Relaxed structures from a DFT study of S substituting for Si at the Σ3 (112)[1-10] symmetric tilt grain boundary in fluorite CoSi2

They can include metastable forms and reference structures, such as a clean host or a free molecule. Learned potentials proposed many of the starting structures, and made any amorphous part.

A periodic cell (Co66SSi131), relaxed in r2SCAN with the first 27 atoms held:
198
Lattice="11.276 0 0 0 9.2068 0 0 0 24.1439" pbc="T T T"
Si 0.94 2.665 0.966
Si 4.698 2.665 0.966
Si 8.457 2.665 0.966
Co 0.94 4.941 1.145
Co 4.698 4.941 1.145
Co 8.457 4.941 1.145
Si 0.94 7.253 1.174
Si 4.698 7.253 1.174
Si 8.457 7.253 1.174
Si 0.94 2.049 22.768
Si 4.698 2.049 22.768
Si 8.457 2.049 22.768
Si 0.94 6.707 22.861
Si 4.698 6.707 22.861
Si 8.457 6.707 22.861
Co 0.94 4.336 22.952
Co 4.698 4.336 22.952
Co 8.457 4.336 22.952
Si 2.819 5.311 23.992
Si 6.578 5.311 23.992
Si 10.336 5.311 23.992
Co 2.819 7.699 24.004
Co 6.578 7.699 24.004
Co 10.336 7.699 24.004
Si 2.819 0.884 24.141
Si 6.578 0.884 24.141
Si 10.336 0.884 24.141
Co 2.819 1.85 2
Co 6.577 1.851 1.999
Co 10.336 1.851 1.999
Si 2.818 8.721 2.093
Si 6.577 8.722 2.092
Si 10.335 8.722 2.093
Si 2.819 4.176 2.207
Si 6.578 4.176 2.208
Si 10.337 4.176 2.207
Si 0.939 1.129 3.189
Si 4.697 1.13 3.189
Si 8.456 1.13 3.187
Co 0.937 8.051 3.247
Co 4.697 8.052 3.247
Co 8.455 8.052 3.247
Si 0.938 5.715 3.267
Si 4.697 5.716 3.267
Si 8.456 5.716 3.267
Si 2.818 2.623 4.25
Si 6.576 2.623 4.249
Si 10.336 2.623 4.249
Co 2.818 4.938 4.346
Co 6.577 4.939 4.346
Co 10.335 4.938 4.346
Si 2.817 7.249 4.347
Si 6.576 7.25 4.348
Si 10.334 7.249 4.348
Co 0.941 1.877 5.349
Co 4.696 1.877 5.349
Co 8.456 1.879 5.346
Si 0.939 4.179 5.421
Si 4.698 4.18 5.421
Si 8.456 4.182 5.42
Si 0.937 8.778 5.419
Si 4.698 8.778 5.419
Si 8.456 8.779 5.418
Si 2.818 1.11 6.442
Si 6.576 1.107 6.434
Si 10.335 1.107 6.434
Si 2.816 5.712 6.509
Si 6.574 5.711 6.509
Si 10.334 5.711 6.509
Co 2.817 8.013 6.519
Co 6.579 8.011 6.521
Co 10.332 8.011 6.521
Si 0.938 2.648 7.528
Si 4.691 2.649 7.528
Si 8.453 2.653 7.519
Co 0.938 4.953 7.603
Co 4.694 4.954 7.604
Co 8.454 4.96 7.605
Si 0.936 7.247 7.605
Si 4.697 7.247 7.605
Si 8.454 7.252 7.622
Co 2.815 1.877 8.618
Co 6.574 1.872 8.599
Co 10.333 1.872 8.599
Si 2.816 4.17 8.673
Si 6.577 4.167 8.663
Si 10.332 4.167 8.664
Si 2.814 8.779 8.651
Si 6.574 8.769 8.66
Si 10.33 8.769 8.66
Si 0.934 1.102 9.646
Si 4.696 1.102 9.645
Si 8.454 1.109 9.619
Si 0.926 5.625 9.764
Si 4.702 5.625 9.765
Si 8.452 5.639 9.767
Co 0.931 8.022 9.831
Co 4.695 8.023 9.832
Co 8.451 8.043 9.868
Si 2.813 7.15 10.66
Si 6.565 7.155 10.722
Si 10.337 7.156 10.722
Si 2.815 2.498 10.801
Si 6.584 2.497 10.766
Si 10.323 2.498 10.767
Co 2.814 4.871 10.895
Co 6.583 4.861 10.875
Co 10.32 4.862 10.876
Co 0.915 1.531 11.922
Co 4.717 1.528 11.92
Co 8.454 1.484 11.905
Si 0.911 3.899 11.908
Si 4.717 3.897 11.909
Si 8.452 3.871 11.954
Si 0.967 8.325 12.06
Si 4.663 8.323 12.061
Si 8.453 8.31 12.088
Si 2.813 6.423 12.94
Si 6.543 6.568 13.08
Si 10.358 6.568 13.079
Si 2.816 1.869 13.242
Si 6.61 1.995 13.235
Si 10.297 1.994 13.236
Co 2.814 4.163 13.217
Co 6.566 4.308 13.241
Co 10.339 4.308 13.24
Si 0.867 0.526 14.101
Si 4.764 0.525 14.101
Co 1.007 7.365 14.092
Co 4.619 7.364 14.094
Co 8.451 7.368 14.095
Si 8.453 0.495 14.154
Si 0.962 5.011 14.284
Si 4.666 5.01 14.285
Si 8.452 5.043 14.292
Co 2.815 1.002 15.316
Co 6.584 1.156 15.312
Co 10.323 1.156 15.313
Si 2.816 3.391 15.341
Si 6.579 3.487 15.343
Si 10.327 3.487 15.342
S 2.813 8.012 15.258
Si 6.557 8.074 15.273
Si 10.348 8.075 15.273
Si 8.454 6.574 16.336
Si 0.939 1.907 16.417
Si 4.691 1.906 16.416
Si 8.453 1.953 16.427
Co 0.949 4.212 16.415
Co 4.682 4.212 16.415
Co 8.454 4.26 16.424
Si 0.873 6.496 16.371
Si 4.758 6.496 16.372
Co 2.816 7.327 17.337
Co 6.58 7.314 17.435
Co 10.329 7.314 17.434
Si 6.581 0.416 17.488
Si 10.33 0.416 17.488
Si 2.816 5.005 17.485
Si 6.572 5 17.5
Si 10.335 5 17.5
Si 2.818 0.453 17.565
Si 0.941 8.086 18.504
Si 4.691 8.086 18.504
Si 8.454 8.09 18.523
Co 0.93 1.184 18.603
Co 4.704 1.185 18.603
Co 8.455 1.185 18.595
Si 0.936 3.48 18.59
Si 4.7 3.481 18.59
Si 8.456 3.483 18.588
Si 6.58 6.542 19.609
Si 10.335 6.541 19.609
Si 2.819 6.56 19.562
Si 6.58 1.948 19.689
Si 10.329 1.948 19.689
Si 2.816 1.961 19.693
Co 6.576 4.239 19.679
Co 10.336 4.239 19.679
Co 2.818 4.254 19.665
Si 0.939 0.423 20.738
Si 4.701 0.423 20.738
Si 8.458 0.421 20.733
Si 0.939 5.032 20.739
Si 4.696 5.033 20.739
Si 8.456 5.028 20.741
Co 0.948 7.323 20.672
Co 4.692 7.324 20.672
Co 8.458 7.321 20.69
Si 2.82 8.097 21.714
Si 6.574 8.095 21.715
Si 10.343 8.095 21.715
Si 2.82 3.575 21.833
Si 6.578 3.567 21.84
Si 10.337 3.568 21.839
Co 2.82 1.173 21.911
Co 6.579 1.168 21.915
Co 10.336 1.168 21.915

A periodic cell (Co66SSi131), relaxed in r2SCAN with the first 27 atoms held:
198
Lattice="11.276 0 0 0 9.2068 0 0 0 24.1439" pbc="T T T"
Si 0.94 2.665 0.966
Si 4.698 2.665 0.966
Si 8.457 2.665 0.966
Co 0.94 4.941 1.145
Co 4.698 4.941 1.145
Co 8.457 4.941 1.145
Si 0.94 7.253 1.174
Si 4.698 7.253 1.174
Si 8.457 7.253 1.174
Si 0.94 2.049 22.768
Si 4.698 2.049 22.768
Si 8.457 2.049 22.768
Si 0.94 6.707 22.861
Si 4.698 6.707 22.861
Si 8.457 6.707 22.861
Co 0.94 4.336 22.952
Co 4.698 4.336 22.952
Co 8.457 4.336 22.952
Si 2.819 5.311 23.992
Si 6.578 5.311 23.992
Si 10.336 5.311 23.992
Co 2.819 7.699 24.004
Co 6.578 7.699 24.004
Co 10.336 7.699 24.004
Si 2.819 0.884 24.141
Si 6.578 0.884 24.141
Si 10.336 0.884 24.141
Co 2.821 1.85 2.002
Co 6.578 1.849 2.008
Co 10.334 1.85 2.002
Si 2.82 8.722 2.092
Si 6.577 8.721 2.091
Si 10.334 8.721 2.092
Si 2.82 4.173 2.206
Si 6.578 4.171 2.212
Si 10.335 4.173 2.205
Si 0.939 1.127 3.186
Si 4.698 1.129 3.205
Si 8.456 1.129 3.205
Co 0.938 8.048 3.241
Co 4.699 8.05 3.245
Co 8.454 8.05 3.245
Si 0.939 5.714 3.262
Si 4.701 5.711 3.267
Si 8.452 5.711 3.267
Si 2.823 2.621 4.253
Si 6.577 2.612 4.271
Si 10.331 2.621 4.253
Co 2.824 4.936 4.342
Co 10.33 4.936 4.341
Si 2.819 7.245 4.334
Si 6.576 7.238 4.341
Si 10.333 7.245 4.335
Co 6.577 4.928 4.353
Co 0.939 1.878 5.345
Co 4.689 1.868 5.383
Co 8.465 1.868 5.382
Si 0.94 4.189 5.403
Si 4.698 4.165 5.427
Si 8.458 4.165 5.427
Si 0.939 8.779 5.406
Si 4.704 8.773 5.414
Si 8.449 8.773 5.414
Si 2.807 1.106 6.462
Si 6.577 1.099 6.468
Si 10.347 1.106 6.462
Si 2.824 5.704 6.503
Si 6.575 5.684 6.52
Si 10.327 5.704 6.503
Co 2.821 8.007 6.5
Co 6.576 7.996 6.509
Co 10.331 8.007 6.5
Si 0.936 2.703 7.462
Si 4.665 2.611 7.578
Si 8.483 2.611 7.578
Co 4.685 4.917 7.611
Co 8.465 4.917 7.61
Co 0.938 4.971 7.592
Si 4.706 7.216 7.586
Si 8.445 7.216 7.586
Si 0.938 7.255 7.587
Si 2.883 8.724 8.619
Si 10.264 8.725 8.62
Co 2.737 1.839 8.679
Co 10.412 1.839 8.678
Co 6.574 1.852 8.658
Si 2.8 4.164 8.679
Si 6.576 4.154 8.677
Si 10.351 4.165 8.679
Si 6.573 8.757 8.65
S 0.937 1.067 9.679
Si 4.681 1.082 9.711
Si 8.467 1.082 9.711
Si 0.936 5.677 9.746
Si 4.691 5.632 9.761
Si 8.456 5.632 9.761
Co 4.7 7.997 9.806
Co 8.445 7.998 9.806
Co 0.935 8.081 9.79
Si 2.808 7.19 10.695
Si 6.573 7.166 10.699
Si 10.338 7.19 10.694
Si 6.574 2.515 10.817
Si 2.871 2.579 10.841
Si 10.277 2.578 10.841
Co 2.796 4.911 10.881
Co 6.573 4.886 10.876
Co 10.35 4.911 10.881
Co 0.936 1.486 11.865
Si 0.935 3.883 11.94
Si 4.705 3.982 11.909
Si 8.442 3.982 11.908
Co 4.684 1.596 11.984
Co 8.465 1.596 11.984
Si 4.697 8.405 12.031
Si 8.451 8.405 12.031
Si 0.936 8.302 12.079
Si 2.811 6.565 13.039
Si 6.573 6.587 13.043
Si 10.333 6.566 13.039
Co 2.824 4.293 13.222
Co 6.575 4.307 13.23
Co 10.324 4.294 13.223
Si 2.766 1.981 13.258
Si 6.573 1.993 13.272
Si 10.38 1.982 13.258
Co 0.934 7.359 14.09
Co 4.689 7.402 14.054
Co 8.457 7.402 14.054
Si 0.935 0.492 14.154
Si 4.689 0.521 14.166
Si 8.458 0.521 14.166
Si 0.936 5.041 14.284
Si 4.697 5.07 14.286
Si 8.451 5.07 14.286
Co 2.802 1.175 15.318
Co 6.573 1.179 15.33
Co 10.345 1.175 15.318
Si 2.815 3.514 15.343
Si 6.574 3.518 15.348
Si 10.332 3.514 15.343
Si 2.815 8.095 15.269
Si 6.574 8.106 15.258
Si 10.332 8.095 15.269
Si 0.936 6.595 16.332
Si 4.693 6.609 16.316
Si 8.456 6.609 16.316
Si 0.936 1.974 16.43
Si 4.688 1.976 16.423
Si 8.46 1.977 16.423
Co 0.936 4.282 16.422
Co 4.694 4.291 16.421
Co 8.454 4.291 16.421
Co 2.818 7.341 17.429
Co 6.575 7.341 17.417
Co 10.331 7.341 17.429
Si 2.815 0.438 17.488
Si 6.575 0.44 17.492
Si 10.335 0.439 17.488
Si 2.814 5.039 17.499
Si 6.574 5.04 17.499
Si 10.335 5.039 17.5
Si 0.937 8.106 18.518
Si 4.697 8.107 18.517
Si 8.452 8.107 18.517
Co 0.937 1.201 18.596
Co 4.694 1.202 18.591
Co 8.456 1.203 18.591
Si 0.938 3.503 18.582
Si 4.696 3.504 18.58
Si 8.456 3.504 18.58
Si 2.819 6.56 19.603
Si 6.577 6.563 19.598
Si 10.336 6.561 19.603
Si 2.816 1.963 19.684
Si 6.575 1.964 19.681
Si 10.334 1.964 19.684
Co 2.818 4.254 19.676
Co 6.576 4.256 19.675
Co 10.334 4.255 19.677
Si 0.94 0.432 20.73
Si 4.699 0.433 20.727
Si 8.458 0.433 20.727
Si 0.938 5.039 20.74
Si 4.697 5.039 20.741
Si 8.455 5.039 20.74
Co 0.941 7.331 20.688
Co 4.7 7.332 20.686
Co 8.457 7.332 20.686
Si 2.821 8.103 21.718
Si 6.579 8.104 21.718
Si 10.337 8.103 21.718
Si 2.819 3.573 21.835
Si 6.578 3.574 21.834
Si 10.337 3.573 21.836
Co 2.82 1.175 21.911
Co 6.578 1.177 21.909
Co 10.336 1.176 21.911

A periodic cell (Co66SSi131), relaxed in r2SCAN with the first 27 atoms held:
198
Lattice="11.276 0 0 0 9.2068 0 0 0 24.1439" pbc="T T T"
Si 0.94 2.665 0.966
Si 4.698 2.665 0.966
Si 8.457 2.665 0.966
Co 0.94 4.941 1.145
Co 4.698 4.941 1.145
Co 8.457 4.941 1.145
Si 0.94 7.253 1.174
Si 4.698 7.253 1.174
Si 8.457 7.253 1.174
Si 0.94 2.049 22.768
Si 4.698 2.049 22.768
Si 8.457 2.049 22.768
Si 0.94 6.707 22.861
Si 4.698 6.707 22.861
Si 8.457 6.707 22.861
Co 0.94 4.336 22.952
Co 4.698 4.336 22.952
Co 8.457 4.336 22.952
Si 2.819 5.311 23.992
Si 6.578 5.311 23.992
Si 10.336 5.311 23.992
Co 2.819 7.699 24.004
Co 6.578 7.699 24.004
Co 10.336 7.699 24.004
Si 2.819 0.884 24.141
Si 6.578 0.884 24.141
Si 10.336 0.884 24.141
Co 2.819 1.844 1.999
Co 6.578 1.847 1.999
Co 10.335 1.844 1.998
Si 2.819 8.716 2.094
Si 6.577 8.716 2.092
Si 10.335 8.716 2.094
Si 2.82 4.165 2.203
Si 6.577 4.168 2.211
Si 10.335 4.165 2.203
Si 0.938 1.114 3.18
Si 4.698 1.116 3.186
Si 8.455 1.116 3.186
Co 0.938 8.037 3.244
Co 4.699 8.039 3.244
Co 8.454 8.039 3.244
Si 0.939 5.699 3.268
Si 4.702 5.7 3.269
Si 8.452 5.699 3.269
Si 2.821 2.599 4.253
Si 6.577 2.601 4.254
Si 10.334 2.599 4.253
Co 2.823 4.913 4.341
Co 10.331 4.913 4.342
Si 2.82 7.223 4.333
Si 6.576 7.224 4.341
Si 10.332 7.223 4.333
Co 6.577 4.916 4.357
Co 0.939 1.84 5.342
Co 4.7 1.845 5.352
Co 8.455 1.846 5.352
Si 0.939 4.136 5.398
Si 4.697 4.144 5.425
Si 8.457 4.145 5.426
Si 0.939 8.747 5.416
Si 4.701 8.748 5.418
Si 8.453 8.748 5.418
Si 2.818 1.07 6.44
Si 6.577 1.069 6.444
Si 10.335 1.069 6.44
Si 2.824 5.671 6.506
Si 6.576 5.663 6.53
Si 10.328 5.671 6.506
Co 2.822 7.971 6.5
Co 6.576 7.971 6.511
Co 10.33 7.971 6.501
Si 0.936 2.584 7.532
Si 4.697 2.589 7.539
Si 8.451 2.589 7.539
Co 0.938 4.896 7.564
Co 4.686 4.891 7.618
Co 8.466 4.891 7.619
Si 0.937 7.205 7.57
Si 4.696 7.189 7.592
Si 8.455 7.189 7.592
Co 2.818 1.809 8.619
Co 6.575 1.813 8.625
Co 10.332 1.81 8.619
Si 2.817 8.72 8.644
Si 10.33 8.72 8.644
Si 2.799 4.111 8.673
Si 6.576 4.119 8.684
Si 10.353 4.111 8.673
Si 6.574 8.709 8.655
Si 4.705 1.02 9.682
Si 8.444 1.02 9.682
Si 0.937 1.059 9.728
Si 0.936 5.654 9.673
Si 4.672 5.569 9.786
Si 8.475 5.569 9.786
Co 4.688 7.936 9.802
Co 8.457 7.937 9.802
Co 0.935 7.98 9.782
Si 2.797 7.139 10.709
Si 6.573 7.11 10.687
Si 10.349 7.139 10.708
Si 2.893 2.412 10.76
Si 10.255 2.413 10.76
Si 6.574 2.478 10.783
Co 2.76 4.824 10.88
Co 6.573 4.832 10.89
Co 10.387 4.825 10.88
Co 4.737 1.522 11.966
Co 8.412 1.523 11.966
Co 0.935 1.703 11.989
S 0.936 3.943 11.984
Si 4.67 3.897 11.963
Si 8.479 3.897 11.963
Si 4.705 8.364 12.03
Si 8.443 8.365 12.029
Si 0.936 8.508 11.984
Si 6.573 6.601 13.05
Si 2.822 6.661 13.071
Si 10.324 6.662 13.07
Co 6.575 4.329 13.241
Si 2.881 2.038 13.262
Si 6.574 2.024 13.28
Si 10.266 2.04 13.263
Co 2.759 4.378 13.251
Co 10.391 4.38 13.253
Co 0.935 7.491 14.042
Co 4.704 7.42 14.077
Co 8.443 7.42 14.077
Si 4.706 0.534 14.17
Si 8.442 0.534 14.17
Si 0.935 0.606 14.157
Si 4.676 5.089 14.28
Si 8.473 5.09 14.28
Si 0.937 5.176 14.371
Co 2.824 1.228 15.327
Co 6.574 1.212 15.344
Co 10.323 1.229 15.327
Si 6.574 8.133 15.277
Si 2.825 8.154 15.269
Si 10.323 8.154 15.268
Si 6.575 3.549 15.355
Si 2.804 3.564 15.355
Si 10.345 3.565 15.356
Si 4.696 6.634 16.325
Si 8.452 6.635 16.325
Si 0.937 6.672 16.341
Si 0.936 2.023 16.429
Si 4.7 2.011 16.434
Si 8.449 2.012 16.435
Co 4.691 4.32 16.425
Co 8.459 4.321 16.425
Co 0.937 4.344 16.458
Co 2.82 7.381 17.428
Co 6.575 7.367 17.434
Co 10.33 7.382 17.428
Si 2.818 0.476 17.492
Si 6.575 0.463 17.503
Si 10.333 0.477 17.492
Si 2.825 5.079 17.515
Si 6.575 5.067 17.502
Si 10.325 5.079 17.515
Si 0.938 8.138 18.528
Si 4.697 8.134 18.526
Si 8.454 8.133 18.526
Co 0.937 1.23 18.594
Co 4.696 1.228 18.599
Co 8.454 1.228 18.599
Si 0.938 3.53 18.595
Si 4.696 3.529 18.584
Si 8.456 3.529 18.584
Si 2.82 6.586 19.604
Si 6.577 6.58 19.606
Si 10.335 6.587 19.604
Si 2.817 1.986 19.688
Si 6.575 1.984 19.689
Si 10.334 1.986 19.688
Co 2.82 4.277 19.683
Co 6.576 4.274 19.678
Co 10.332 4.277 19.683
Si 0.94 0.447 20.727
Si 4.698 0.445 20.729
Si 8.458 0.445 20.729
Si 0.938 5.055 20.747
Si 4.699 5.054 20.746
Si 8.454 5.054 20.747
Co 0.94 7.346 20.69
Co 4.7 7.345 20.692
Co 8.457 7.346 20.692
Si 2.82 8.114 21.723
Si 6.579 8.114 21.724
Si 10.338 8.114 21.723
Si 2.82 3.581 21.837
Si 6.578 3.581 21.835
Si 10.336 3.581 21.837
Co 2.819 1.184 21.909
Co 6.578 1.184 21.91
Co 10.337 1.184 21.909

A periodic cell (Co66SSi131), relaxed in r2SCAN with the first 27 atoms held:
198
Lattice="11.276 0 0 0 9.2068 0 0 0 24.1439" pbc="T T T"
Si 0.94 2.665 0.966
Si 4.698 2.665 0.966
Si 8.457 2.665 0.966
Co 0.94 4.941 1.145
Co 4.698 4.941 1.145
Co 8.457 4.941 1.145
Si 0.94 7.253 1.174
Si 4.698 7.253 1.174
Si 8.457 7.253 1.174
Si 0.94 2.049 22.768
Si 4.698 2.049 22.768
Si 8.457 2.049 22.768
Si 0.94 6.707 22.861
Si 4.698 6.707 22.861
Si 8.457 6.707 22.861
Co 0.94 4.336 22.952
Co 4.698 4.336 22.952
Co 8.457 4.336 22.952
Si 2.819 5.311 23.992
Si 6.578 5.311 23.992
Si 10.336 5.311 23.992
Co 2.819 7.699 24.004
Co 6.578 7.699 24.004
Co 10.336 7.699 24.004
Si 2.819 0.884 24.141
Si 6.578 0.884 24.141
Si 10.336 0.884 24.141
Co 2.819 1.843 1.999
Co 6.579 1.845 1.999
Co 10.335 1.845 1.999
Si 2.818 8.714 2.094
Si 6.579 8.714 2.095
Si 10.334 8.714 2.095
Si 2.819 4.164 2.202
Si 6.578 4.166 2.205
Si 10.336 4.166 2.205
Si 0.937 1.115 3.184
Si 4.699 1.115 3.184
Si 8.456 1.115 3.189
Co 0.936 8.038 3.247
Co 4.699 8.038 3.246
Si 0.938 5.699 3.267
Si 4.699 5.699 3.267
Si 8.457 5.701 3.268
Co 8.456 8.039 3.256
Si 2.819 2.596 4.25
Si 6.579 2.598 4.254
Si 10.334 2.599 4.254
Co 2.819 4.909 4.339
Co 6.58 4.915 4.345
Co 10.334 4.916 4.345
Si 2.817 7.22 4.332
Si 6.575 7.226 4.352
Si 10.336 7.227 4.352
Co 0.937 1.842 5.352
Co 4.701 1.841 5.351
Co 8.457 1.839 5.357
Si 0.939 4.14 5.405
Si 4.7 4.139 5.405
Si 8.457 4.138 5.414
Si 0.937 8.745 5.419
Si 4.7 8.744 5.419
Si 8.457 8.737 5.439
Si 2.818 1.073 6.436
Si 6.577 1.065 6.447
Si 10.336 1.065 6.447
Si 2.818 5.664 6.5
Si 6.584 5.668 6.509
Si 10.327 5.668 6.51
Co 2.818 7.967 6.497
Co 6.564 7.967 6.537
Co 10.348 7.968 6.537
Si 0.934 2.59 7.537
Si 4.699 2.589 7.536
Si 8.454 2.575 7.548
Co 0.93 4.896 7.584
Co 4.707 4.895 7.582
Co 8.456 4.889 7.597
Si 0.954 7.19 7.607
Si 4.681 7.189 7.607
Si 8.456 7.193 7.602
Co 2.817 1.827 8.618
Co 6.563 1.79 8.635
Co 10.346 1.791 8.635
Si 2.818 4.12 8.636
Si 2.816 8.762 8.594
Si 6.587 4.095 8.663
Si 10.325 4.096 8.662
Si 6.54 8.699 8.686
Si 10.367 8.699 8.686
Si 0.951 1.033 9.701
Si 4.682 1.032 9.702
Si 8.455 1.042 9.679
Si 0.885 5.526 9.734
Si 4.748 5.525 9.733
Si 8.454 5.578 9.754
Co 8.453 7.958 9.823
Co 1.027 7.918 9.876
Co 4.602 7.916 9.875
Si 6.565 7.115 10.703
Si 10.34 7.116 10.703
Si 2.816 2.492 10.775
Si 6.575 2.466 10.784
Si 10.332 2.467 10.785
Co 2.816 4.831 10.808
S 2.814 7.086 10.808
Co 6.591 4.827 10.872
Co 10.316 4.828 10.871
Si 0.953 3.922 11.945
Si 4.681 3.922 11.945
Co 8.455 1.521 11.957
Co 0.926 1.557 11.965
Co 4.706 1.557 11.965
Si 8.455 3.874 11.962
Si 0.732 8.449 12.073
Si 4.9 8.449 12.073
Si 8.455 8.352 12.051
Si 2.815 6.645 13.131
Si 6.582 6.609 13.078
Si 10.324 6.609 13.078
Co 6.574 4.343 13.242
Co 10.339 4.342 13.241
Co 2.818 4.397 13.238
Si 6.587 2.03 13.264
Si 10.321 2.03 13.264
Si 2.816 2.057 13.254
Co 8.454 7.412 14.089
Co 0.939 7.454 14.059
Co 4.692 7.454 14.059
Si 8.454 0.538 14.168
Si 0.943 0.575 14.188
Si 4.689 0.575 14.188
Si 0.933 5.11 14.288
Si 4.703 5.11 14.289
Si 8.456 5.084 14.297
Co 2.816 1.24 15.334
Co 6.58 1.22 15.333
Co 10.329 1.22 15.333
Si 2.817 3.571 15.346
Si 6.579 8.143 15.28
Si 10.33 8.143 15.28
Si 2.816 8.165 15.275
Si 6.577 3.554 15.356
Si 10.332 3.554 15.356
Si 0.936 6.65 16.323
Si 4.697 6.65 16.323
Si 8.454 6.635 16.336
Si 0.934 2.023 16.433
Si 4.699 2.023 16.433
Si 8.455 2.013 16.435
Co 0.936 4.334 16.429
Co 4.699 4.334 16.429
Co 8.455 4.322 16.437
Co 2.817 7.38 17.427
Co 6.575 7.373 17.435
Co 10.335 7.373 17.435
Si 2.817 0.478 17.493
Si 6.577 0.47 17.495
Si 10.333 0.47 17.495
Si 2.818 5.077 17.502
Si 6.578 5.073 17.507
Si 10.334 5.073 17.507
Si 0.939 8.136 18.524
Si 4.696 8.136 18.524
Si 8.456 8.133 18.527
Co 0.936 1.231 18.595
Co 4.697 1.231 18.595
Co 8.455 1.226 18.599
Si 0.939 3.533 18.584
Si 4.697 3.533 18.584
Si 8.455 3.526 18.59
Si 2.819 6.586 19.601
Si 6.577 6.582 19.607
Si 10.337 6.582 19.607
Si 2.817 1.986 19.685
Si 6.576 1.984 19.688
Si 10.334 1.984 19.689
Co 2.818 4.279 19.677
Co 6.576 4.275 19.681
Co 10.336 4.275 19.68
Si 0.941 0.447 20.726
Si 4.699 0.447 20.727
Si 8.457 0.444 20.729
Si 0.939 5.055 20.745
Si 4.697 5.055 20.745
Si 8.456 5.053 20.746
Co 0.942 7.347 20.69
Co 4.698 7.347 20.69
Co 8.458 7.344 20.692
Si 2.821 8.115 21.723
Si 6.579 8.113 21.723
Si 10.339 8.113 21.723
Si 2.82 3.583 21.834
Si 6.578 3.581 21.836
Si 10.337 3.581 21.836
Co 2.819 1.186 21.908
Co 6.578 1.184 21.91
Co 10.337 1.183 21.909
